Relaxed structures from a DFT study of a Ga vacancy near the interface of Al2O3 on GaN(0001)

They can include metastable forms and reference structures, such as a clean host or a free molecule. Learned potentials proposed many of the starting structures, and made any amorphous part.

A periodic cell (Al52Ga74H4N75O79, charge -1, net moment 2 μB), relaxed in HSE06:
284
Lattice="11.4785 0 0 -0.4415 11.47 0 -0.3313 -0.3754 23.6772" pbc="T T T"
N 0.781 10.095 0.043
N 8.742 2.446 0.12
N 2.511 3.986 0.086
N 10.969 4.78 0.135
N 4.618 6.246 0.147
N 7.003 8.794 0.074
N 0.328 1.688 0.206
N 3.889 9.373 0.198
N 6.524 0.195 0.254
N 1.649 7.081 0.281
N 10.03 7.839 0.297
N 9.155 10.893 0.289
Ga 5.142 1.506 0.686
Ga 2.15 2.201 0.713
Ga 7.323 3.718 0.691
Ga 10.472 3.011 0.784
Ga 4.317 4.526 0.76
Ga 1.245 5.251 0.809
Ga 9.609 6.021 0.828
Ga 3.504 7.549 0.828
Ga 0.333 8.365 0.848
Ga 2.535 10.629 0.752
Ga 10.962 11.346 0.809
Ga 8.294 0.728 0.864
Ga 8.705 9.09 0.929
Ga 5.616 9.86 0.87
N 5.179 1.461 2.675
N 2.107 2.213 2.685
N 10.498 2.983 2.733
N 7.392 3.746 2.672
N 4.302 4.501 2.729
N 2.533 10.636 2.719
N 8.285 0.706 2.79
N 1.226 5.272 2.754
N 9.615 6.026 2.759
N 3.424 7.582 2.773
N 0.342 8.344 2.783
N 8.725 9.112 2.833
N 5.638 9.88 2.789
N 10.949 11.388 2.751
N 6.541 6.831 2.859
Ga 3.428 0.949 3.349
Ga 5.633 3.243 3.336
Ga 7.803 5.553 3.337
Ga 4.807 6.308 3.314
Ga 6.501 0.204 3.379
Ga 0.352 1.71 3.367
Ga 8.718 2.507 3.373
Ga 2.555 3.993 3.365
Ga 10.94 4.762 3.393
Ga 1.676 7.056 3.396
Ga 10.049 7.813 3.407
Ga 6.944 8.558 3.416
Ga 3.861 9.361 3.383
Ga 0.79 10.123 3.41
Ga 9.175 10.9 3.414
N 6.513 0.2 5.33
N 3.42 0.946 5.312
N 0.345 1.702 5.327
N 8.738 2.479 5.332
N 5.642 3.236 5.302
N 2.535 3.99 5.33
N 10.943 4.757 5.349
N 7.861 5.514 5.328
N 4.74 6.299 5.324
N 3.862 9.37 5.339
N 1.656 7.053 5.351
N 10.058 7.817 5.356
N 6.969 8.626 5.384
N 0.78 10.116 5.356
N 9.186 10.896 5.361
Ga 4.313 4.519 5.921
Ga 6.526 6.806 5.907
Ga 3.432 7.571 5.949
Ga 11.39 -0.073 5.998
Ga 8.285 0.693 5.966
Ga 5.183 1.464 5.951
Ga 2.102 2.212 5.976
Ga 10.505 2.973 5.979
Ga 7.406 3.752 5.953
Ga 1.224 5.27 5.988
Ga 9.604 6.028 5.969
Ga 0.341 8.328 5.99
Ga 8.741 9.105 5.985
Ga 5.631 9.884 5.967
Ga 2.542 10.638 5.978
N 8.291 0.678 7.922
N 5.171 1.459 7.902
N 2.093 2.207 7.941
N 10.517 2.959 7.944
N 7.41 3.744 7.909
N 4.31 4.516 7.876
N 9.609 6.028 7.925
N 6.539 6.822 7.884
N 3.421 7.583 7.909
N 0.346 8.321 7.948
N 8.768 9.1 7.939
N 5.626 9.894 7.919
N 2.528 10.638 7.93
N -0.076 -0.087 7.957
N 1.215 5.267 7.966
Ga 8.734 2.462 8.538
Ga 5.631 3.243 8.502
Ga 2.57 3.986 8.54
Ga 7.837 5.539 8.545
Ga 4.771 6.308 8.476
Ga 6.973 8.62 8.503
Ga 3.86 9.371 8.538
Ga 6.508 0.211 8.555
Ga 3.42 0.94 8.582
Ga 0.347 1.678 8.629
Ga 10.903 4.755 8.578
Ga 1.676 7.063 8.573
Ga 10.065 7.795 8.585
Ga 0.788 10.09 8.613
Ga 9.192 10.888 8.58
N 5.627 3.261 10.432
N 4.781 6.325 10.408
N 6.987 8.675 10.443
N 6.486 0.256 10.505
N 3.396 0.933 10.54
N 8.739 2.464 10.476
N 2.597 3.982 10.505
N 7.812 5.54 10.516
N 10.07 7.759 10.542
N 3.85 9.383 10.482
N 9.216 10.893 10.53
N 0.343 1.641 10.629
N 10.873 4.749 10.555
N 1.696 7.034 10.563
N 0.802 10.023 10.58
Ga 7.388 3.728 11.044
Ga 1.221 5.221 11.001
Ga 10.472 2.935 11.14
Ga 4.374 4.564 11.066
Ga 6.511 6.879 11.059
Ga 3.491 7.592 11.076
Ga 8.771 9.114 11.085
Ga 5.63 9.929 11.055
Ga 8.279 0.682 11.166
Ga 5.146 1.527 11.162
Ga 2.121 2.221 11.2
Ga 2.538 10.619 11.205
Ga 9.531 6.026 11.266
Ga 0.338 8.241 11.251
Ga -0.511 11.274 11.293
H 8.321 0.65 12.706
O 1.091 5.029 12.833
O 6.588 7.394 12.827
O 4.802 1.925 12.939
O 7.309 3.374 12.868
O 4.753 4.771 12.922
O 3.889 7.514 12.878
O 9.077 8.963 12.917
O 5.333 10.001 12.874
O 1.839 2.462 13.042
O 10.39 3.003 13.079
O 9.033 6.138 13.132
O -0.244 10.7 13.089
O 2.556 10.838 13.093
O 0.227 7.852 13.164
Al 5.596 3.299 13.742
Al 8.145 7.675 13.656
Al 0.506 3.588 13.786
Al 5.3 8.388 13.799
Al 8.714 2.9 13.879
Al 4.032 6.081 13.906
Al 0.834 6.374 13.937
Al 4.165 10.896 13.937
Al 10.571 9.2 14.063
Al 1.128 11.134 14.303
Al 2.833 2.394 14.53
O 8.649 1.328 14.744
O 2.431 6.201 14.747
O -0.292 5.228 14.822
O 6.972 8.622 14.846
Al 9.336 5.738 14.912
O 5.527 0.468 15.015
O 4.122 3.566 15.004
O 5.088 6.867 15.048
O 4.254 9.422 14.969
O 9.644 7.625 15.099
O 3.037 0.744 15.222
O 0.41 0.785 15.152
O 6.657 2.97 15.217
O 8.966 4.022 15.169
O 0.707 9.628 15.236
O 9.444 10.244 15.207
Al 10.14 0.499 15.355
O 1.349 3.14 15.354
Al 7.02 1.168 15.587
O 7.523 5.94 15.661
Al 7.968 9.636 15.934
Al 6.502 7.324 16.116
Al 7.461 4.215 16.285
Al 4.496 0.837 16.505
Al 2.424 6.485 16.498
O 7.26 11.089 16.547
Al 0.621 1.956 16.626
Al -0.157 5.054 16.625
Al 4.343 3.945 16.73
Al 4.068 9.157 16.657
O 10.323 1.426 16.828
O 2.584 8.213 16.829
O 9.732 5.822 16.941
O 0.749 6.488 16.88
Al 0.975 9.091 16.889
Al 9.619 7.606 17.019
O 7.971 8.272 17.073
O 6.154 1.428 17.201
O 3.819 2.354 17.302
O 5.329 8.06 17.338
O 5.926 4.499 17.366
O 3.229 5.204 17.39
O 10.767 8.895 17.435
O -0.024 3.537 17.493
O 3.974 10.749 17.458
O 8.52 3.81 17.757
Al 9.582 2.454 18.018
Al 7.157 0.36 18.071
O 1.485 1.355 18.089
O 1.546 9.841 18.475
O 8.505 1.183 18.75
Al 9.078 5.348 18.673
Al 3.34 2.329 19.006
O 9.695 7.208 18.986
Al 5.061 7.677 19.053
Al 10.273 9.301 19.119
Al 1.53 -0.027 19.201
Al 5.888 4.644 19.197
O 5.907 10.791 19.244
O 2.139 3.665 19.312
O 8.68 10.113 19.342
O -0.633 11.01 19.328
Al 0.321 3.466 19.379
O 10.727 4.962 19.407
Al 2.935 5.313 19.38
O 4.653 6.009 19.364
O 3.738 8.811 19.408
Al 4.086 10.647 19.362
O 10.578 2.188 19.496
O 1.673 6.639 19.454
O 3.388 0.598 19.591
Al 9.862 0.499 19.683
O 4.826 3.269 19.675
O 7.55 5.196 19.677
Al 1.937 8.441 19.658
Al -0.201 6.658 19.814
O 6.494 8.091 19.917
Al 7.113 9.682 19.858
O 0.105 8.488 20.082
O 1.58 -0.286 21.137
O 0.555 3.646 21.296
O 3.081 5.108 21.257
O 3.966 10.613 21.321
O 9.311 0.614 21.411
O 6.739 2.114 21.355
O 3.404 2.282 21.535
O 9.006 3.817 21.528
O 5.818 4.79 21.513
O 10.745 6.301 21.545
O 2.033 8.652 21.471
Al 5.247 2.964 21.58
Al 7.623 5.099 21.579
O 7.244 9.738 21.622
Al 3.159 0.453 21.688
O 7.993 6.9 21.738
O 4.822 7.641 21.728
O 10.017 9.247 21.743
Al 0.472 9.591 21.775
Al 8.351 2.127 21.912
Al 2.251 3.654 21.887
Al 10.62 4.505 21.936
Al 6.606 8.036 21.852
Al 3.659 8.995 22.028
Al 4.477 5.888 22.06
Al 8.758 10.463 22.149
Al 9.603 7.513 22.15
H 6.225 -0.227 22.913
H -0.022 1.293 22.865
H 1.346 6.73 22.942
N 7.758 4.913 23.559
N 3.083 0.515 23.659
N 5.246 2.877 23.654

A periodic cell (Al52Ga74H4N75O79, charge -2, net moment 1 μB), relaxed in HSE06:
284
Lattice="11.4785 0 0 -0.4415 11.47 0 -0.3313 -0.3754 23.6772" pbc="T T T"
N 0.791 10.106 0.05
N 8.744 2.456 0.125
N 2.504 3.983 0.087
N 10.97 4.789 0.142
N 4.587 6.232 0.148
N 6.987 8.678 0.125
N 0.331 1.696 0.214
N 3.895 9.377 0.206
N 6.521 0.204 0.265
N 1.649 7.09 0.292
N 10.04 7.85 0.299
N 9.173 10.91 0.297
Ga 5.153 1.5 0.684
Ga 2.15 2.2 0.714
Ga 7.325 3.726 0.69
Ga 10.472 3.017 0.785
Ga 4.31 4.523 0.763
Ga 1.246 5.26 0.81
Ga 9.602 6.042 0.822
Ga 3.514 7.558 0.83
Ga 0.328 8.375 0.849
Ga 5.693 9.791 0.833
Ga 2.551 10.628 0.754
Ga 10.959 11.348 0.812
Ga 8.293 0.721 0.857
Ga 8.622 9.07 0.889
N 5.178 1.462 2.68
N 2.105 2.21 2.69
N 10.498 2.984 2.738
N 7.392 3.74 2.675
N 4.295 4.493 2.735
N 2.535 10.637 2.724
N 8.285 0.705 2.792
N 1.225 5.272 2.759
N 9.613 6.025 2.76
N 3.423 7.58 2.781
N 0.342 8.345 2.789
N 8.724 9.11 2.823
N 5.639 9.876 2.785
N 10.952 11.388 2.759
N 6.529 6.804 2.952
Ga 3.429 0.948 3.347
Ga 5.633 3.24 3.336
Ga 7.808 5.541 3.347
Ga 4.791 6.298 3.327
Ga 6.5 0.191 3.364
Ga 0.349 1.708 3.366
Ga 8.716 2.499 3.37
Ga 2.55 3.989 3.366
Ga 10.938 4.765 3.389
Ga 1.674 7.059 3.394
Ga 10.04 7.82 3.394
Ga 6.943 8.553 3.39
Ga 3.873 9.361 3.372
Ga 0.792 10.123 3.408
Ga 9.172 10.888 3.398
N 6.512 0.198 5.328
N 3.419 0.945 5.316
N 0.343 1.7 5.331
N 8.737 2.474 5.335
N 5.641 3.234 5.308
N 2.532 3.985 5.335
N 7.869 5.501 5.344
N 4.724 6.291 5.344
N 3.86 9.367 5.34
N 10.944 4.755 5.351
N 1.651 7.05 5.355
N 10.056 7.814 5.355
N 6.969 8.626 5.384
N 0.78 10.114 5.36
N 9.185 10.893 5.358
Ga 5.184 1.46 5.947
Ga 4.309 4.513 5.926
Ga 6.524 6.803 5.877
Ga 11.386 -0.077 5.992
Ga 8.284 0.686 5.957
Ga 2.099 2.208 5.975
Ga 10.503 2.971 5.976
Ga 7.406 3.745 5.956
Ga 1.223 5.268 5.986
Ga 9.606 6.027 5.969
Ga 3.426 7.571 5.95
Ga 0.336 8.326 5.985
Ga 8.737 9.101 5.975
Ga 5.632 9.88 5.957
Ga 2.543 10.635 5.974
N 8.289 0.674 7.921
N 5.169 1.455 7.903
N 2.091 2.204 7.945
N 10.514 2.956 7.946
N 7.408 3.738 7.916
N 4.307 4.51 7.883
N 9.609 6.026 7.929
N 6.537 6.817 7.876
N 3.418 7.582 7.915
N 0.343 8.318 7.948
N 8.767 9.096 7.938
N 5.623 9.891 7.918
N 2.527 10.635 7.931
N -0.078 -0.09 7.956
N 1.213 5.263 7.969
Ga 8.732 2.457 8.537
Ga 5.628 3.238 8.503
Ga 2.567 3.983 8.541
Ga 7.834 5.538 8.538
Ga 4.771 6.306 8.468
Ga 6.971 8.614 8.493
Ga 3.859 9.369 8.536
Ga 6.507 0.206 8.551
Ga 3.418 0.936 8.58
Ga 0.344 1.673 8.626
Ga 10.901 4.752 8.577
Ga 1.673 7.06 8.572
Ga 10.063 7.793 8.583
Ga 0.787 10.087 8.608
Ga 9.189 10.883 8.574
N 5.625 3.258 10.434
N 4.78 6.322 10.406
N 6.984 8.672 10.439
N 6.483 0.253 10.504
N 3.394 0.929 10.54
N 8.737 2.46 10.478
N 2.595 3.979 10.507
N 7.81 5.538 10.514
N 10.069 7.755 10.542
N 3.849 9.381 10.482
N 9.214 10.889 10.527
N 0.341 1.637 10.629
N 10.871 4.745 10.557
N 1.694 7.031 10.564
N 0.801 10.02 10.578
Ga 7.386 3.725 11.042
Ga 1.219 5.219 11.002
Ga 10.47 2.931 11.14
Ga 4.373 4.562 11.066
Ga 6.51 6.878 11.056
Ga 3.49 7.589 11.073
Ga 8.768 9.11 11.082
Ga 5.628 9.926 11.056
Ga 8.277 0.677 11.163
Ga 5.144 1.524 11.162
Ga 2.119 2.218 11.198
Ga 2.536 10.616 11.205
Ga 9.528 6.023 11.266
Ga 0.337 8.238 11.251
Ga -0.513 11.269 11.29
H 8.317 0.636 12.702
O 1.091 5.026 12.834
O 6.588 7.393 12.824
O 4.797 1.927 12.938
O 7.304 3.373 12.866
O 4.748 4.769 12.924
O 3.889 7.515 12.877
O 9.075 8.959 12.914
O 5.329 10.001 12.876
O 1.838 2.458 13.039
O 10.387 3.001 13.078
O 9.033 6.135 13.134
O -0.245 10.693 13.083
O 2.554 10.834 13.094
O 0.227 7.847 13.164
Al 5.593 3.296 13.746
Al 8.144 7.672 13.658
Al 0.504 3.585 13.786
Al 5.301 8.388 13.803
Al 8.708 2.902 13.879
Al 4.031 6.083 13.906
Al 0.832 6.37 13.94
Al 4.16 10.893 13.946
Al 10.568 9.195 14.065
Al 1.123 11.132 14.302
Al 2.833 2.39 14.527
O 8.642 1.326 14.734
O 2.432 6.2 14.745
O -0.291 5.222 14.821
O 6.97 8.623 14.843
Al 9.335 5.739 14.919
O 5.522 0.472 15.016
O 4.124 3.556 15.008
O 5.089 6.867 15.044
O 4.258 9.421 14.976
O 0.401 0.787 15.139
O 9.645 7.629 15.095
O 3.034 0.741 15.22
O 6.658 2.969 15.216
O 8.962 4.022 15.166
O 0.703 9.628 15.233
O 9.441 10.246 15.2
Al 10.134 0.501 15.348
O 1.352 3.136 15.347
Al 7.018 1.166 15.59
O 7.519 5.941 15.657
Al 7.969 9.634 15.933
Al 6.5 7.325 16.123
Al 7.459 4.216 16.288
Al 4.495 0.839 16.515
Al 2.423 6.489 16.498
O 7.263 11.09 16.54
Al 0.617 1.955 16.619
Al -0.157 5.058 16.628
Al 4.341 3.944 16.737
Al 4.069 9.156 16.67
O 10.314 1.44 16.811
O 2.58 8.217 16.819
O 9.73 5.823 16.925
O 0.745 6.497 16.867
Al 0.973 9.096 16.889
Al 9.62 7.607 17.028
O 7.97 8.266 17.064
O 6.159 1.422 17.204
O 3.824 2.355 17.319
O 5.326 8.053 17.341
O 5.926 4.498 17.367
O 3.224 5.204 17.381
O 10.763 8.905 17.429
O -0.014 3.538 17.485
O 3.974 10.751 17.457
O 8.525 3.814 17.752
Al 9.583 2.457 18.017
Al 7.165 0.351 18.075
O 1.469 1.334 18.061
O 1.542 9.844 18.47
O 8.508 1.189 18.745
Al 9.081 5.352 18.673
Al 3.379 2.342 19.039
O 9.697 7.202 18.966
Al 5.071 7.683 19.076
Al 10.277 9.317 19.118
Al 1.533 -0.021 19.195
Al 5.895 4.657 19.207
O 5.912 10.781 19.236
O 2.15 3.662 19.308
O 8.678 10.12 19.297
O -0.63 11.019 19.336
Al 0.328 3.472 19.378
O 10.739 4.969 19.386
Al 2.938 5.319 19.387
O 4.651 6.008 19.35
O 1.677 6.643 19.448
O 3.734 8.816 19.39
Al 4.094 10.647 19.37
O 10.584 2.193 19.488
O 3.392 0.602 19.581
Al 9.861 0.502 19.687
O 4.849 3.274 19.682
O 7.558 5.199 19.672
Al 1.938 8.447 19.66
Al -0.2 6.663 19.811
O 6.508 8.08 19.913
Al 7.125 9.66 19.854
O 0.105 8.487 20.067
O 1.584 -0.274 21.135
O 0.56 3.663 21.291
O 3.093 5.112 21.254
O 3.961 10.617 21.316
O 9.323 0.629 21.411
O 6.748 2.126 21.357
O 3.407 2.288 21.521
O 9.013 3.832 21.526
O 5.825 4.804 21.509
O 10.751 6.308 21.538
O 2.032 8.666 21.468
Al 5.262 2.98 21.597
Al 7.631 5.134 21.583
O 7.265 9.771 21.591
Al 3.161 0.457 21.695
O 8.015 6.92 21.718
O 4.819 7.653 21.711
O 10.032 9.266 21.736
Al 0.475 9.607 21.786
Al 8.359 2.139 21.917
Al 2.256 3.664 21.891
Al 10.623 4.518 21.946
Al 6.625 8.079 21.988
Al 3.664 8.997 22.04
Al 4.489 5.909 22.071
Al 9.61 7.528 22.155
Al 8.757 10.475 22.165
H 6.235 -0.23 22.925
H -0.024 1.296 22.873
H 1.35 6.739 22.952
N 7.758 4.923 23.558
N 3.085 0.522 23.66
N 5.245 2.882 23.656

A periodic cell (Al52Ga74H4N75O79, charge -3), relaxed in HSE06:
284
Lattice="11.4785 0 0 -0.4415 11.47 0 -0.3313 -0.3754 23.6772" pbc="T T T"
N 8.754 2.432 0.127
N 2.515 3.982 0.09
N 4.561 6.238 0.144
N 6.977 8.704 0.139
N 0.793 10.104 0.053
N 0.336 1.692 0.22
N 10.992 4.782 0.151
N 3.893 9.382 0.209
N 6.519 0.212 0.271
N 1.644 7.094 0.298
N 10.038 7.845 0.301
N 9.176 10.9 0.302
Ga 7.365 3.812 0.638
Ga 5.164 1.519 0.678
Ga 2.151 2.203 0.71
Ga 10.464 3.025 0.775
Ga 4.324 4.527 0.756
Ga 1.246 5.258 0.808
Ga 9.511 6.01 0.773
Ga 3.504 7.565 0.829
Ga 0.314 8.367 0.849
Ga 5.688 9.809 0.838
Ga 2.549 10.633 0.753
Ga 10.959 11.347 0.811
Ga 8.298 0.724 0.853
Ga 8.623 9.058 0.886
N 5.176 1.469 2.681
N 2.105 2.213 2.692
N 10.498 2.985 2.739
N 7.393 3.744 2.67
N 4.295 4.497 2.736
N 9.608 6.026 2.748
N 2.532 10.641 2.727
N 8.285 0.704 2.796
N 1.228 5.274 2.764
N 3.416 7.587 2.785
N 0.338 8.348 2.793
N 8.722 9.111 2.827
N 5.632 9.886 2.793
N 10.952 11.39 2.762
N 6.518 6.815 3.018
Ga 3.43 0.953 3.343
Ga 5.642 3.249 3.324
Ga 7.809 5.54 3.322
Ga 4.779 6.301 3.327
Ga 6.499 0.201 3.361
Ga 0.346 1.713 3.36
Ga 8.712 2.507 3.355
Ga 2.551 3.992 3.361
Ga 10.929 4.772 3.371
Ga 1.669 7.061 3.391
Ga 10.033 7.81 3.379
Ga 6.941 8.568 3.39
Ga 3.869 9.366 3.373
Ga 0.789 10.124 3.405
Ga 9.171 10.889 3.393
N 6.508 0.203 5.331
N 3.417 0.947 5.318
N 0.342 1.702 5.331
N 8.735 2.474 5.334
N 5.638 3.238 5.308
N 2.53 3.986 5.337
N 10.942 4.756 5.347
N 7.869 5.5 5.344
N 3.856 9.369 5.344
N 4.711 6.291 5.352
N 1.647 7.053 5.358
N 10.052 7.815 5.353
N 6.967 8.638 5.391
N 0.778 10.116 5.362
N 9.184 10.895 5.36
Ga 6.521 6.805 5.846
Ga 5.182 1.466 5.943
Ga 7.405 3.748 5.948
Ga 4.306 4.513 5.924
Ga 11.383 -0.074 5.988
Ga 8.283 0.69 5.952
Ga 2.096 2.21 5.972
Ga 10.499 2.975 5.967
Ga 1.218 5.269 5.979
Ga 9.603 6.027 5.961
Ga 3.42 7.574 5.951
Ga 0.33 8.327 5.98
Ga 8.736 9.103 5.971
Ga 5.629 9.886 5.957
Ga 2.54 10.638 5.972
N 8.287 0.675 7.921
N 5.166 1.458 7.904
N 2.088 2.205 7.946
N 10.512 2.957 7.945
N 7.405 3.739 7.916
N 4.304 4.51 7.885
N 9.608 6.027 7.928
N 6.534 6.819 7.869
N 3.414 7.584 7.919
N 0.34 8.319 7.948
N 8.765 9.097 7.939
N 5.619 9.894 7.92
N 2.524 10.638 7.932
N -0.081 -0.089 7.956
N 1.21 5.264 7.969
Ga 6.504 0.208 8.549
Ga 8.73 2.458 8.534
Ga 5.626 3.24 8.502
Ga 2.564 3.986 8.539
Ga 7.83 5.541 8.529
Ga 4.771 6.308 8.462
Ga 6.967 8.613 8.486
Ga 3.856 9.371 8.535
Ga 3.416 0.938 8.579
Ga 0.34 1.675 8.623
Ga 10.898 4.753 8.574
Ga 1.669 7.061 8.571
Ga 10.06 7.792 8.58
Ga 0.783 10.088 8.605
Ga 9.186 10.883 8.571
N 5.622 3.258 10.436
N 4.778 6.322 10.405
N 6.98 8.674 10.436
N 6.479 0.255 10.503
N 3.392 0.93 10.541
N 8.734 2.46 10.479
N 2.592 3.981 10.508
N 7.807 5.539 10.512
N 10.066 7.754 10.543
N 3.846 9.381 10.482
N 9.212 10.888 10.525
N 0.337 1.637 10.629
N 10.868 4.745 10.557
N 1.691 7.03 10.565
N 0.799 10.018 10.576
Ga 7.383 3.727 11.042
Ga 1.214 5.219 11.004
Ga 10.466 2.931 11.143
Ga 4.37 4.563 11.067
Ga 6.508 6.88 11.053
Ga 3.488 7.589 11.071
Ga 8.764 9.109 11.081
Ga 5.625 9.927 11.057
Ga 8.274 0.676 11.161
Ga 5.142 1.525 11.164
Ga 2.116 2.218 11.196
Ga 2.533 10.616 11.203
Ga 9.525 6.022 11.268
Ga 0.333 8.237 11.253
Ga -0.516 11.267 11.287
H 8.311 0.628 12.699
O 1.082 5.024 12.836
O 6.585 7.395 12.822
O 4.796 1.926 12.942
O 7.3 3.375 12.868
O 4.739 4.766 12.929
O 3.887 7.517 12.874
O 9.071 8.954 12.911
O 5.321 10.008 12.877
O 1.843 2.459 13.035
O 10.383 3 13.081
O 9.031 6.13 13.137
O -0.248 10.681 13.077
O 2.549 10.83 13.091
O 0.223 7.84 13.166
Al 8.141 7.668 13.661
Al 5.591 3.295 13.757
Al 0.504 3.581 13.791
Al 5.298 8.393 13.804
Al 8.701 2.906 13.886
Al 4.029 6.087 13.905
Al 0.826 6.365 13.949
Al 4.151 10.902 13.954
Al 10.563 9.188 14.068
Al 1.118 11.125 14.298
Al 2.84 2.385 14.526
O 8.637 1.321 14.723
O 2.431 6.196 14.742
O -0.291 5.215 14.832
O 6.968 8.624 14.842
Al 9.332 5.738 14.93
O 5.525 0.475 15.022
O 4.134 3.544 15.022
O 5.089 6.871 15.038
O 4.255 9.424 14.976
O 0.396 0.785 15.119
O 9.642 7.63 15.094
O 3.043 0.73 15.209
O 6.666 2.969 15.221
O 8.961 4.022 15.173
O 0.697 9.622 15.231
O 9.437 10.244 15.194
Al 10.129 0.5 15.338
O 1.36 3.125 15.34
Al 7.022 1.165 15.597
O 7.513 5.938 15.652
Al 7.969 9.632 15.936
Al 6.498 7.324 16.124
Al 7.459 4.217 16.309
Al 4.499 0.839 16.528
Al 2.423 6.486 16.498
O 7.268 11.091 16.542
Al 0.615 1.948 16.61
Al -0.167 5.064 16.65
Al 4.067 9.155 16.671
O 10.308 1.447 16.792
Al 4.354 3.938 16.758
O 2.58 8.214 16.808
O 9.719 5.827 16.926
O 0.741 6.507 16.856
Al 0.968 9.086 16.89
Al 9.617 7.607 17.042
O 7.965 8.262 17.06
O 6.168 1.42 17.21
O 3.829 2.348 17.336
O 5.321 8.049 17.334
O 5.936 4.496 17.391
O 3.225 5.201 17.373
O 10.757 8.91 17.428
O -0.004 3.531 17.476
O 3.979 10.748 17.457
O 8.537 3.813 17.758
O 1.46 1.29 18.021
Al 9.599 2.457 18.019
Al 7.177 0.351 18.083
O 1.545 9.832 18.465
O 8.524 1.189 18.743
Al 9.074 5.349 18.703
O 9.705 7.214 18.967
Al 3.415 2.344 19.073
Al 5.073 7.679 19.073
Al 10.272 9.302 19.13
Al 1.534 -0.031 19.183
O 5.916 10.785 19.24
O 2.162 3.652 19.295
Al 5.917 4.668 19.269
O 10.762 4.981 19.347
O 4.648 6.008 19.345
O 8.675 10.116 19.287
O -0.627 11.003 19.341
Al 0.338 3.477 19.382
Al 2.944 5.315 19.391
O 1.685 6.64 19.441
O 3.736 8.815 19.384
Al 4.099 10.644 19.375
O 10.614 2.18 19.474
O 3.392 0.594 19.571
Al 9.872 0.499 19.691
O 4.871 3.261 19.688
O 7.576 5.208 19.695
Al 1.943 8.443 19.662
Al -0.193 6.66 19.817
O 6.507 8.083 19.896
Al 7.127 9.659 19.861
O 0.115 8.479 20.067
O 1.589 -0.281 21.131
O 0.571 3.675 21.281
O 3.1 5.109 21.25
O 3.962 10.614 21.315
O 9.335 0.62 21.408
O 6.756 2.102 21.363
O 3.398 2.282 21.499
O 9.054 3.794 21.477
O 5.82 4.797 21.47
O 10.753 6.296 21.532
O 2.04 8.663 21.469
Al 5.283 2.974 21.611
O 7.269 9.77 21.594
Al 3.16 0.454 21.698
Al 7.642 5.133 21.716
O 8.027 6.951 21.697
O 4.83 7.652 21.713
O 10.042 9.267 21.729
Al 0.478 9.605 21.79
Al 8.373 2.147 21.925
Al 2.261 3.666 21.896
Al 10.62 4.5 21.968
Al 6.637 8.074 22.012
Al 3.672 8.992 22.045
Al 4.503 5.904 22.076
Al 9.616 7.522 22.16
Al 8.763 10.472 22.169
H 6.238 -0.223 22.932
H -0.024 1.292 22.88
H 1.346 6.74 22.959
N 5.251 2.89 23.646
N 7.679 5 23.574
N 3.09 0.525 23.66
